Relaxed structures from a DFT study of interstitial H in amorphous Ga-Zn oxide (Ga:Zn = 5:1)

They can include metastable forms and reference structures, such as a clean host or a free molecule. Learned potentials proposed many of the starting structures, and made any amorphous part.

A periodic cell (Ga60HO102Zn12, charge +1), relaxed in r2SCAN:
175
Lattice="12.8269 0 0 0 12.8269 0 0 0 12.8269" pbc="T T T"
O 5.323 6.075 0.142
O 8.072 5.096 0.19
Ga 5.05 12.783 0.227
Ga 1.539 4.102 0.283
O 2.39 8.819 0.364
Ga 8.427 9.024 0.431
Ga 6.278 4.567 0.577
O 6.65 2.754 0.747
O 10.247 8.832 0.776
Ga 3.839 9.885 0.845
Ga 1.306 11.769 0.819
O 11.231 1.012 0.901
O 12.542 4.842 0.968
O 0.08 10.338 0.96
O 12.701 7.586 1.159
O 3.764 0.756 1.319
Ga 11.03 10.49 1.301
Ga 0.186 1.785 1.396
O 2.203 5.571 1.371
Ga 5.695 7.611 1.353
Ga 3.549 2.52 1.48
O 6.345 12.488 1.492
O 9.318 11.234 1.649
Ga 1.091 8.926 1.663
O 7.429 8.222 1.801
O 2.627 11.03 1.833
Ga 8.656 4.79 1.918
O 1.786 2.938 1.977
Zn 7.03 1.365 2.09
Ga 0.604 6.188 2.103
O 0.818 0.178 2.159
Ga 11.309 4.323 2.275
O 10.083 5.896 2.305
O 4.948 9.482 2.298
Ga 10.373 1.572 2.443
O 4.532 3.868 2.366
O 9.611 3.334 2.515
O 6.923 4.994 2.471
Ga 3.547 5.492 2.584
O 4.736 6.833 2.726
O 12.034 2.664 2.761
Zn 5.702 11.252 2.829
O 8.746 0.818 3.107
O 1.545 7.738 3.083
O 11.654 10.616 3.151
Ga 8.829 11.792 3.309
Zn 2.875 12.696 3.319
O 12.375 5.487 3.517
Ga 7.722 8.875 3.532
Ga 12.621 12.145 3.516
Ga 5.953 3.953 3.652
O 7.368 10.703 3.696
O 11.285 0.528 3.815
O 6.769 2.339 3.77
Ga 10.59 6.812 3.835
Zn 4.638 8.434 3.874
Zn 1.87 3.304 3.97
O 9.434 8.365 3.959
O 4.398 11.782 4.132
O 3.019 1.753 4.282
O 2.869 5.097 4.297
O 11.863 8.104 4.255
Ga 10.771 9.64 4.527
O 6.468 8.202 4.67
O 1.172 12.099 4.703
Ga 8.324 1.893 4.771
Ga 0.761 7.692 4.758
O 9.639 11.132 4.84
Ga 11.865 1.94 4.901
O 0.305 3.268 5.114
O 10.113 2.529 5.316
O 5.547 4.797 5.298
O 10.47 5.61 5.301
O 3.673 7.72 5.339
Ga 12.31 4.907 5.482
Ga 3.958 5.885 5.576
O 1.37 9.105 5.835
O 8.264 0.351 5.852
Ga 4.907 11.816 5.851
Ga 3.535 1.731 6.013
O 0.505 6.363 6.027
O 7.623 2.937 6.243
Ga 8.282 11.209 6.158
O 5.03 0.755 6.418
O 12.086 0.751 6.386
Ga 7.064 8.005 6.377
O 11.299 9.757 6.379
Ga 0.882 12.713 6.402
Ga 3.119 9.033 6.494
O 7.74 6.269 6.592
O 8.474 9.172 6.623
O 6.496 11.165 6.63
Ga 6.921 4.555 6.678
Zn 10.325 0.16 6.913
Ga 9.581 5.943 6.907
O 4.019 10.54 6.869
Zn 6.839 1.222 6.982
Ga 0.166 9.773 7.04
O 2.268 0.83 7.077
Ga 10.052 3.071 7.086
O 11.715 4.054 7.219
O 3.262 3.099 7.28
O 4.098 6.012 7.433
Ga 10.051 8.939 7.523
O 5.761 8.467 7.594
O 0.903 11.321 7.641
O 10.625 7.189 7.698
O 9.368 11.51 7.669
Zn 12.667 6.911 7.81
O 9.099 4.433 7.85
O 9.919 1.622 8.205
Ga 4.152 4.351 8.214
O 2.941 8.268 8.218
Ga 5.781 10.338 8.167
O 6.036 4.253 8.313
O 0.028 8.716 8.529
Ga 2.396 1.804 8.676
Ga 4.628 7.502 8.687
O 7.04 0.915 8.832
Ga 12.613 4.058 8.844
O 0.808 5.611 8.837
H 2.626 8.911 8.89
O 10.075 9.445 9.337
O 7.258 10.114 9.323
Ga 8.873 10.919 9.344
O 4.823 11.545 9.293
Ga 8.723 1.055 9.493
O 0.954 2.766 9.462
Ga 1.231 11.514 9.485
Zn 5.396 0.513 9.718
O 3.961 1.876 9.731
O 1.604 0.423 9.791
Zn 9.473 4.055 9.805
O 3.409 4.498 9.909
Ga 11.818 9.372 9.916
Ga 6.515 4.972 9.973
O 5.415 6.46 10.034
O 12.31 11.15 10.01
O 11.337 4.194 10.143
O 8.231 5.482 10.209
O 4.888 8.915 10.182
O 2.256 10.169 10.24
Ga 1.942 5.612 10.276
O 9.078 12.329 10.479
Ga 4.053 10.535 10.595
O 8.666 2.46 10.74
Ga 0.546 1.54 10.93
O 2.801 7.115 10.911
O 11.502 1.095 10.953
Ga 4.178 3.165 11.023
Zn 6.786 9.222 10.978
O 5.972 3.722 11.245
O 12.481 8.478 11.338
Zn 1.615 8.611 11.432
Ga 11.838 12.169 11.486
O 5.816 0.877 11.639
O 0.84 5.007 11.598
Ga 4.56 7.209 11.56
Ga 8.768 6.253 11.78
O 7.999 7.892 11.847
Ga 11.748 4.712 11.929
Ga 7.231 2.065 11.953
O 10.63 6.311 11.952
O 0.72 12.544 12.124
Ga 10.302 1.862 12.251
O 7.742 10.467 12.336
O 4.258 11.213 12.33
O 10.631 11.234 12.391
O 0.66 2.46 12.532
O 3.339 3.387 12.628
Ga 8.85 11.921 12.557
O 10.533 3.58 12.719
Ga 11.447 7.76 12.698
O 5.085 8.584 12.71
O 8.669 0.937 12.796

A periodic cell (Ga60HO102Zn12, charge +1), relaxed in HSE06:
175
Lattice="12.8269 0 0 0 12.8269 0 0 0 12.8269" pbc="T T T"
O 5.338 6.08 0.123
O 8.097 5.123 0.175
Ga 5.051 12.786 0.22
Ga 1.517 4.098 0.292
O 2.372 8.86 0.368
Ga 8.427 9.015 0.425
Ga 6.312 4.562 0.473
O 6.696 2.757 0.724
O 10.248 8.837 0.766
Ga 1.314 11.771 0.846
O 11.25 1.017 0.935
Ga 3.841 9.891 0.853
O 12.512 4.827 0.972
O 0.084 10.345 1.006
O 12.699 7.573 1.138
O 3.77 0.783 1.276
Ga 5.691 7.59 1.341
Ga 11.03 10.49 1.311
Ga 0.195 1.791 1.429
O 2.179 5.558 1.39
Ga 3.535 2.531 1.468
O 6.33 12.511 1.5
O 9.333 11.251 1.64
Ga 1.076 8.908 1.657
O 7.421 8.223 1.787
O 2.657 11.066 1.836
Ga 8.648 4.792 1.906
O 1.778 2.934 1.987
Zn 7.013 1.38 2.107
Ga 0.583 6.183 2.102
O 0.81 0.175 2.18
Ga 11.305 4.332 2.308
O 10.067 5.89 2.334
O 4.944 9.487 2.301
O 4.5 3.85 2.396
O 6.912 4.986 2.424
Ga 10.374 1.579 2.462
O 9.62 3.341 2.483
Ga 3.536 5.48 2.585
O 4.722 6.824 2.709
O 12.027 2.67 2.783
Zn 5.697 11.252 2.826
O 8.746 0.824 3.111
O 1.513 7.738 3.082
O 11.633 10.628 3.163
Ga 8.825 11.797 3.296
Zn 2.859 12.674 3.356
O 12.366 5.494 3.521
Ga 7.719 8.874 3.517
Ga 12.607 12.147 3.53
Ga 5.955 3.972 3.625
O 7.374 10.697 3.661
O 11.287 0.54 3.829
O 6.784 2.369 3.771
Ga 10.572 6.816 3.85
Zn 4.658 8.419 3.865
Zn 1.88 3.304 3.989
O 9.426 8.368 3.955
O 4.407 11.79 4.14
O 2.989 1.733 4.319
O 2.869 5.104 4.304
O 11.846 8.106 4.255
Ga 10.755 9.643 4.527
O 6.486 8.195 4.668
O 1.15 12.088 4.722
Ga 8.318 1.898 4.783
Ga 0.739 7.697 4.758
O 9.62 11.13 4.831
Ga 11.86 1.953 4.91
O 0.294 3.281 5.113
O 10.105 2.534 5.325
O 5.554 4.815 5.277
O 10.47 5.615 5.314
O 3.687 7.725 5.339
Ga 12.306 4.912 5.492
Ga 3.966 5.893 5.566
O 8.253 0.354 5.845
O 1.371 9.095 5.841
Ga 4.908 11.808 5.853
Ga 3.522 1.717 6.039
O 0.489 6.372 6.025
O 7.6 2.94 6.246
Ga 8.285 11.218 6.157
O 5.016 0.742 6.422
O 12.088 0.764 6.388
Ga 7.076 8.004 6.374
O 11.3 9.753 6.372
Ga 0.876 12.722 6.414
Ga 3.12 9.027 6.492
O 7.736 6.263 6.597
O 8.482 9.167 6.623
O 6.5 11.152 6.613
Ga 6.903 4.558 6.668
Zn 10.327 0.171 6.92
Ga 9.573 5.936 6.917
O 4.026 10.528 6.861
Zn 6.826 1.223 6.974
Ga 0.165 9.777 7.033
O 2.253 0.834 7.106
Ga 10.068 3.071 7.097
O 11.728 4.042 7.225
O 3.272 3.083 7.306
O 4.095 6.014 7.421
Ga 10.057 8.933 7.516
O 5.778 8.468 7.595
O 0.893 11.323 7.642
O 10.614 7.185 7.7
O 9.376 11.511 7.655
O 9.11 4.425 7.85
Zn 12.659 6.902 7.818
O 9.91 1.622 8.207
Ga 4.139 4.365 8.213
O 2.962 8.28 8.224
Ga 5.794 10.342 8.158
O 6.022 4.266 8.311
O 0.019 8.716 8.514
Ga 2.401 1.806 8.702
Ga 4.641 7.505 8.675
O 7.036 0.853 8.807
Ga 12.617 4.049 8.853
O 0.8 5.606 8.851
H 2.657 8.927 8.892
O 10.09 9.455 9.321
O 7.275 10.115 9.303
Ga 8.884 10.921 9.324
O 4.837 11.531 9.294
Ga 8.703 1.044 9.48
O 0.948 2.753 9.477
Ga 1.25 11.513 9.478
Zn 5.396 0.513 9.727
O 1.616 0.417 9.811
O 3.958 1.882 9.769
Zn 9.462 4.037 9.817
O 3.387 4.506 9.9
Ga 11.827 9.373 9.904
Ga 6.506 4.982 9.967
O 5.4 6.462 10.021
O 12.338 11.14 10.014
O 11.331 4.211 10.129
O 8.222 5.482 10.2
O 4.906 8.908 10.198
O 2.279 10.169 10.222
Ga 1.928 5.617 10.291
O 9.085 12.321 10.462
Ga 4.071 10.529 10.6
O 8.589 2.457 10.69
O 2.791 7.111 10.929
O 11.529 1.069 10.97
Ga 0.563 1.528 10.95
Ga 4.162 3.2 11.03
Zn 6.815 9.225 10.954
O 5.935 3.788 11.276
O 12.479 8.494 11.335
Zn 1.62 8.624 11.429
Ga 11.877 12.146 11.49
O 5.852 0.857 11.64
O 0.826 5 11.607
Ga 4.557 7.218 11.552
Ga 8.782 6.261 11.752
O 8.014 7.897 11.831
Ga 11.736 4.709 11.919
O 10.636 6.317 11.942
Ga 7.278 2.007 11.97
O 0.742 12.526 12.14
Ga 10.361 1.828 12.277
O 7.763 10.462 12.332
O 4.275 11.207 12.329
O 10.659 11.234 12.395
Ga 8.882 11.903 12.538
O 0.657 2.446 12.552
O 3.315 3.407 12.629
O 10.509 3.563 12.648
Ga 11.446 7.768 12.685
O 5.053 8.573 12.727
O 8.721 0.918 12.762

A periodic cell (Ga60HO102Zn12, charge +1), relaxed in r2SCAN:
175
Lattice="12.8269 0 0 0 12.8269 0 0 0 12.8269" pbc="T T T"
O 5.375 6.064 0.117
Ga 5.021 12.771 0.245
Ga 1.556 4.053 0.299
O 8.141 5.193 0.28
O 2.439 8.715 0.294
Ga 8.418 8.997 0.428
H 10.073 3.612 0.534
Ga 6.348 4.588 0.591
O 6.708 2.788 0.722
O 10.238 8.849 0.774
Ga 3.843 9.827 0.802
Ga 1.264 11.756 0.779
O 11.195 1.126 0.861
O 0.027 10.335 0.876
O 12.436 4.825 0.973
O 12.734 7.641 1.146
Ga 5.725 7.599 1.343
Ga 11.015 10.505 1.306
O 3.718 0.694 1.385
Ga 0.157 1.801 1.391
O 2.184 5.536 1.358
Ga 3.532 2.477 1.515
O 6.342 12.514 1.486
Ga 1.18 9.016 1.621
O 9.337 11.298 1.681
O 7.461 8.193 1.827
O 2.472 10.827 1.801
O 1.756 2.921 1.975
Ga 8.646 4.979 2.05
O 0.797 0.178 2.111
Zn 7.05 1.392 2.054
Ga 0.631 6.258 2.08
O 9.7 3.44 2.179
O 4.521 3.851 2.347
O 4.949 9.489 2.274
Ga 10.381 1.611 2.44
Ga 11.392 4.423 2.474
O 6.899 5.029 2.511
O 10.109 5.956 2.512
Ga 3.546 5.489 2.556
O 4.725 6.837 2.686
O 12.02 2.685 2.82
Zn 5.699 11.257 2.821
O 1.573 7.776 3.042
O 8.768 0.895 3.085
O 11.679 10.616 3.154
Ga 8.821 11.855 3.339
Zn 2.87 12.76 3.386
Ga 12.633 12.154 3.492
O 12.498 5.55 3.56
Ga 7.733 8.9 3.555
O 6.776 2.375 3.724
Ga 5.909 3.952 3.655
O 7.374 10.723 3.671
O 11.302 0.536 3.797
Zn 4.634 8.432 3.854
Zn 1.838 3.354 3.981
Ga 10.614 6.902 4.003
O 9.452 8.43 4.023
O 4.385 11.789 4.116
O 3.003 1.806 4.282
O 2.869 5.094 4.259
O 11.901 8.157 4.376
Ga 10.779 9.718 4.573
O 1.213 12.142 4.649
Ga 0.834 7.708 4.731
O 6.466 8.211 4.667
Ga 8.272 1.888 4.786
Ga 11.862 1.954 4.9
O 9.638 11.21 4.865
O 0.289 3.303 5.139
O 10.094 2.539 5.288
O 5.506 4.787 5.285
O 3.648 7.716 5.299
O 10.561 5.635 5.399
Ga 12.394 4.966 5.649
Ga 3.918 5.886 5.568
O 7.99 0.32 5.701
O 1.375 9.14 5.81
Ga 4.893 11.813 5.846
Ga 3.5 1.75 6.022
O 0.73 6.374 6.032
O 7.59 2.945 6.232
Ga 8.244 11.286 6.165
O 12.142 0.742 6.373
O 4.977 0.757 6.403
Ga 7.037 8.017 6.394
O 11.234 9.843 6.433
Ga 0.927 12.668 6.377
Ga 3.124 9.017 6.528
O 7.712 6.255 6.563
O 8.408 9.249 6.626
Ga 6.877 4.562 6.651
O 6.458 11.164 6.654
O 3.996 10.548 6.865
Zn 6.767 1.237 6.968
Ga 9.553 5.941 6.976
Ga 0.126 9.721 7.019
Zn 10.588 0.028 7.14
O 2.264 0.812 7.075
Ga 10.082 3.051 7.075
O 3.215 3.082 7.311
O 11.76 4.017 7.267
O 4.065 5.935 7.413
Ga 9.979 8.906 7.514
O 5.705 8.447 7.597
O 0.858 11.292 7.61
O 9.271 11.654 7.71
Zn 1.154 7.104 7.847
O 10.413 7.21 7.83
O 9.12 4.384 7.864
O 2.83 8.151 8.123
O 9.937 1.589 8.178
Ga 4.156 4.305 8.231
Ga 5.74 10.311 8.166
O 6.04 4.224 8.299
O 0.041 8.637 8.471
Ga 2.359 1.781 8.685
Ga 4.49 7.509 8.672
O 6.985 0.963 8.825
Ga 12.659 4.115 8.874
O 1.028 5.521 8.873
O 10.069 9.49 9.312
O 7.222 10.107 9.339
O 4.793 11.516 9.304
Ga 8.69 1.007 9.418
Ga 8.841 10.901 9.358
Ga 1.21 11.466 9.447
O 0.957 2.775 9.512
O 1.521 0.396 9.738
Zn 5.366 0.467 9.708
O 3.925 1.801 9.73
Zn 9.511 4.035 9.802
Ga 11.819 9.268 9.834
Ga 6.503 4.975 9.946
O 3.525 4.42 9.976
O 5.43 6.475 9.98
O 12.283 11.078 9.961
O 11.382 4.252 10.175
O 4.829 8.902 10.185
O 8.234 5.418 10.251
Ga 2.068 5.498 10.371
O 2.187 10.262 10.41
O 9.021 12.326 10.48
Ga 3.989 10.517 10.592
O 8.704 2.389 10.709
O 11.485 1.028 10.889
Ga 0.527 1.508 10.931
O 2.853 7.063 10.897
Zn 6.735 9.234 10.999
Ga 4.246 3.032 11.057
O 6.028 3.674 11.209
O 12.486 8.432 11.29
Zn 1.64 8.571 11.348
Ga 11.838 12.089 11.424
Ga 4.607 7.221 11.522
O 5.705 0.95 11.659
O 0.879 5.025 11.662
Ga 8.78 6.272 11.764
O 8.007 7.904 11.818
Ga 7.199 2.083 11.899
Ga 11.8 4.79 11.933
O 10.636 6.32 12.02
Ga 10.225 1.704 12.109
O 0.679 12.577 12.106
O 4.259 11.2 12.35
O 10.416 3.529 12.444
O 7.707 10.456 12.384
O 10.6 11.278 12.403
O 0.593 2.481 12.52
O 3.341 3.291 12.636
Ga 8.81 11.901 12.599
Ga 11.473 7.81 12.697
O 5.169 8.579 12.686
O 8.608 0.916 12.787

A periodic cell (Ga60HO102Zn12, charge +1), relaxed in HSE06:
175
Lattice="12.8269 0 0 0 12.8269 0 0 0 12.8269" pbc="T T T"
O 5.393 6.06 0.104
Ga 5.02 12.766 0.245
Ga 1.544 4.052 0.307
O 8.155 5.203 0.279
O 2.434 8.714 0.285
Ga 8.419 8.997 0.422
H 10.085 3.604 0.532
Ga 6.371 4.595 0.583
O 6.716 2.795 0.709
O 10.238 8.853 0.758
Ga 3.838 9.818 0.796
Ga 1.252 11.752 0.793
O 11.194 1.129 0.875
O 0.016 10.335 0.892
O 12.434 4.829 0.966
O 12.739 7.644 1.134
Ga 5.727 7.593 1.329
Ga 11.009 10.504 1.307
O 3.724 0.705 1.374
Ga 0.155 1.799 1.4
O 2.173 5.527 1.372
Ga 3.526 2.481 1.498
O 6.328 12.524 1.497
Ga 1.185 9.021 1.613
O 9.332 11.293 1.676
O 7.453 8.204 1.817
O 2.454 10.799 1.789
Zn 7.056 1.397 2.05
O 1.759 2.916 1.978
Ga 8.653 4.971 2.045
O 0.79 0.174 2.118
Ga 0.629 6.27 2.079
O 9.709 3.442 2.169
O 4.94 9.49 2.266
Ga 10.386 1.619 2.45
O 4.513 3.84 2.358
Ga 11.399 4.429 2.468
O 6.906 5.017 2.498
O 10.103 5.944 2.53
Ga 3.546 5.48 2.554
O 4.725 6.827 2.665
O 12.02 2.694 2.813
Zn 5.691 11.252 2.822
O 1.557 7.785 3.04
O 8.777 0.894 3.091
O 11.663 10.636 3.158
Ga 8.815 11.853 3.328
Zn 2.87 12.783 3.433
O 12.491 5.564 3.549
Ga 7.736 8.9 3.547
Ga 12.627 12.162 3.5
Ga 5.912 3.951 3.645
O 6.793 2.386 3.718
O 7.375 10.718 3.654
O 11.314 0.557 3.804
Zn 4.654 8.415 3.841
Zn 1.841 3.358 3.987
Ga 10.617 6.902 4.005
O 9.453 8.429 4.014
O 4.386 11.797 4.126
O 2.989 1.808 4.324
O 2.879 5.096 4.258
O 11.895 8.164 4.366
Ga 10.77 9.72 4.565
Ga 0.82 7.715 4.726
O 6.481 8.205 4.663
O 1.199 12.151 4.665
Ga 8.27 1.889 4.793
Ga 11.857 1.964 4.915
O 9.623 11.205 4.854
O 0.271 3.32 5.127
O 10.089 2.541 5.301
O 5.513 4.795 5.267
O 3.664 7.719 5.296
O 10.568 5.649 5.41
Ga 3.928 5.892 5.557
O 7.988 0.324 5.706
Ga 12.388 4.973 5.657
O 1.376 9.132 5.818
Ga 4.894 11.806 5.852
O 0.718 6.382 6.025
Ga 3.495 1.74 6.054
O 7.575 2.951 6.227
Ga 8.247 11.29 6.162
O 4.97 0.746 6.411
O 12.14 0.753 6.38
Ga 7.045 8.016 6.389
O 11.236 9.833 6.42
Ga 0.919 12.678 6.391
Ga 3.127 9.008 6.525
Ga 6.866 4.566 6.641
O 7.711 6.25 6.559
O 8.411 9.247 6.618
O 6.462 11.158 6.646
O 4.006 10.533 6.86
Zn 6.762 1.241 6.97
Ga 9.546 5.943 6.978
Ga 0.124 9.724 7.013
O 2.253 0.813 7.1
Ga 10.095 3.056 7.084
Zn 10.583 0.049 7.158
O 3.224 3.068 7.339
O 11.771 4.011 7.273
O 4.069 5.931 7.397
Ga 9.979 8.913 7.507
O 5.72 8.444 7.6
O 0.841 11.296 7.614
O 9.28 11.646 7.696
Zn 1.15 7.1 7.846
O 10.385 7.217 7.836
O 9.131 4.385 7.862
O 2.842 8.134 8.114
O 9.928 1.6 8.188
Ga 4.152 4.315 8.23
Ga 5.754 10.309 8.161
O 6.033 4.237 8.292
O 0.035 8.638 8.458
Ga 2.355 1.779 8.709
Ga 4.502 7.511 8.665
O 6.984 0.962 8.826
Ga 12.659 4.115 8.884
O 1.023 5.521 8.882
O 10.081 9.504 9.298
O 7.237 10.106 9.326
Ga 8.849 10.908 9.345
O 4.813 11.503 9.308
Ga 8.682 1.014 9.427
O 0.945 2.767 9.52
Ga 1.209 11.467 9.45
Zn 5.366 0.466 9.718
O 1.508 0.394 9.751
O 3.91 1.789 9.764
Zn 9.506 4.036 9.805
Ga 11.822 9.267 9.825
Ga 6.497 4.971 9.943
O 3.515 4.42 9.968
O 5.418 6.466 9.974
O 12.294 11.069 9.975
O 11.378 4.261 10.176
O 4.839 8.895 10.187
O 8.223 5.414 10.259
Ga 2.063 5.499 10.377
O 2.201 10.263 10.392
O 9.026 12.326 10.465
Ga 4 10.511 10.59
O 8.693 2.39 10.713
O 11.488 1.021 10.907
Ga 0.522 1.506 10.943
O 2.851 7.055 10.904
Zn 6.756 9.23 10.98
Ga 4.236 3.048 11.055
O 6.017 3.667 11.195
O 12.482 8.432 11.28
Zn 1.642 8.576 11.341
Ga 11.849 12.083 11.431
Ga 4.604 7.217 11.516
O 5.726 0.93 11.664
O 0.876 5.009 11.661
Ga 8.786 6.275 11.758
O 8.015 7.903 11.816
Ga 7.197 2.077 11.896
Ga 11.797 4.794 11.931
O 10.639 6.324 12.017
Ga 10.232 1.696 12.124
O 0.683 12.567 12.115
O 4.262 11.192 12.35
O 10.425 3.519 12.445
O 7.72 10.453 12.375
O 10.604 11.291 12.411
O 0.601 2.469 12.533
O 3.333 3.301 12.633
Ga 8.817 11.897 12.597
Ga 11.478 7.815 12.69
O 5.152 8.565 12.686
O 8.614 0.907 12.774

A periodic cell (Ga60HO102Zn12, charge +1), relaxed in r2SCAN:
175
Lattice="12.8269 0 0 0 12.8269 0 0 0 12.8269" pbc="T T T"
O 8.58 0.833 0.086
O 5.477 6.041 0.086
O 8.227 4.979 0.197
Ga 1.564 4.037 0.28
O 2.43 8.672 0.266
Ga 5 12.711 0.286
Ga 6.364 4.506 0.521
Ga 8.431 9.166 0.566
O 10.269 8.812 0.692
O 6.649 2.708 0.759
Ga 3.834 9.77 0.807
O 12.821 10.308 0.837
Ga 1.243 11.724 0.81
O 11.182 1.118 0.874
O 12.49 4.842 0.91
O 12.739 7.625 1.148
O 2.219 5.514 1.33
Ga 5.775 7.545 1.335
Ga 10.992 10.441 1.325
O 3.689 0.652 1.399
Ga 0.166 1.777 1.375
Ga 3.547 2.441 1.495
O 6.299 12.443 1.546
Ga 1.184 9.009 1.599
O 2.414 10.732 1.813
O 9.176 10.823 1.787
O 7.442 8.238 1.871
O 1.78 2.898 1.956
Ga 8.663 4.851 2.026
Ga 0.668 6.239 2.048
O 0.807 0.162 2.138
Zn 7.11 1.29 2.053
O 10.112 5.933 2.312
O 4.919 9.5 2.296
O 9.675 3.38 2.448
O 4.523 3.804 2.359
Ga 11.385 4.374 2.35
O 6.911 4.991 2.449
Ga 10.389 1.604 2.464
Ga 3.564 5.447 2.549
O 4.738 6.801 2.662
O 12.07 2.688 2.764
Zn 5.66 11.226 2.902
O 1.624 7.753 3.013
O 8.794 0.762 3.093
O 11.656 10.665 3.141
Ga 8.814 11.737 3.322
O 12.457 5.543 3.485
Ga 12.617 12.18 3.523
Zn 2.828 12.781 3.452
Ga 5.944 3.894 3.617
Ga 7.718 8.901 3.594
O 6.851 2.331 3.707
O 11.307 0.585 3.831
Ga 10.686 6.902 3.764
Zn 4.566 8.399 3.814
O 7.327 10.734 3.874
Zn 1.834 3.329 3.954
O 9.451 8.375 3.986
O 2.845 5.084 4.242
O 11.947 8.176 4.178
O 4.324 11.776 4.168
O 2.99 1.794 4.324
Ga 10.781 9.658 4.534
O 6.395 8.23 4.649
Ga 0.851 7.736 4.684
O 1.162 12.159 4.714
Ga 8.32 1.871 4.804
O 9.671 11.148 4.864
Ga 11.854 1.982 4.956
O 0.287 3.326 5.127
O 5.481 4.706 5.25
O 10.576 5.714 5.237
O 3.629 7.684 5.296
O 10.094 2.569 5.355
Ga 3.924 5.847 5.545
Ga 12.382 4.992 5.568
O 1.371 9.14 5.815
O 8.253 0.325 5.855
Ga 4.864 11.791 5.886
O 0.676 6.413 5.989
Ga 3.495 1.713 6.058
Ga 8.229 11.15 6.121
O 7.545 2.881 6.234
O 4.999 0.739 6.424
O 12.045 0.761 6.407
O 7.592 6.23 6.37
Ga 6.942 7.995 6.362
O 11.215 9.577 6.397
Ga 0.823 12.691 6.441
Ga 3.129 8.993 6.529
Ga 6.85 4.502 6.631
Ga 9.421 5.982 6.618
O 8.388 9.136 6.595
O 6.462 11.181 6.686
Zn 10.24 0.157 6.858
O 3.993 10.521 6.906
Zn 6.812 1.173 7.004
Ga 0.097 9.688 7.021
O 2.234 0.781 7.102
Ga 10.081 3.104 7.16
O 11.746 4.091 7.242
O 3.228 3.044 7.347
O 4.101 5.906 7.391
O 5.676 8.433 7.61
Ga 9.935 8.83 7.559
O 0.761 11.275 7.644
O 9.332 11.473 7.63
O 9.062 4.514 7.693
Zn 1.171 7.088 7.809
O 10.116 7.039 7.916
O 2.83 8.122 8.121
O 9.899 1.609 8.183
Ga 4.181 4.287 8.233
Ga 5.747 10.29 8.191
O 6.067 4.204 8.31
O 12.806 8.568 8.452
Ga 2.361 1.755 8.712
Ga 4.483 7.475 8.691
Ga 12.724 4.129 8.815
O 1.163 5.47 8.779
O 7.014 0.953 8.873
Zn 9.924 5.458 9.258
O 10.068 9.423 9.341
O 7.25 10.056 9.326
Ga 8.852 10.891 9.29
O 4.819 11.492 9.334
Ga 8.71 1.133 9.489
O 0.917 2.746 9.496
Ga 1.174 11.45 9.476
Zn 5.385 0.444 9.732
O 1.504 0.377 9.763
O 3.928 1.762 9.761
Ga 6.589 4.952 9.941
Ga 11.833 9.247 9.855
O 3.556 4.387 9.972
O 11.43 4.575 10.037
O 5.458 6.437 9.97
O 12.275 11.039 10.069
O 8.267 5.587 10.245
O 4.854 8.881 10.202
Ga 2.111 5.482 10.339
O 2.191 10.231 10.377
O 9.027 12.314 10.43
Ga 3.991 10.49 10.606
O 11.457 1.019 10.936
Ga 0.495 1.489 10.934
O 8.692 2.324 10.9
O 2.901 7.043 10.857
Zn 6.774 9.205 11.008
Ga 4.276 3.018 11.057
O 6.061 3.68 11.237
O 12.524 8.335 11.252
Zn 1.667 8.535 11.321
Ga 4.65 7.198 11.514
Ga 11.824 12.092 11.508
O 0.915 4.991 11.608
O 5.697 0.882 11.693
Ga 11.827 4.827 11.868
Ga 8.724 6.334 11.859
Ga 7.187 1.991 11.965
O 10.605 6.324 11.974
O 7.954 7.94 12.002
O 0.675 12.579 12.149
Ga 10.185 1.736 12.16
O 7.661 10.486 12.328
Ga 8.755 11.922 12.337
O 4.222 11.162 12.369
O 0.586 2.477 12.507
O 10.504 3.558 12.494
H 9.628 3.994 12.467
O 10.545 11.371 12.523
O 3.363 3.271 12.628
Ga 11.499 7.773 12.675
O 5.145 8.537 12.721
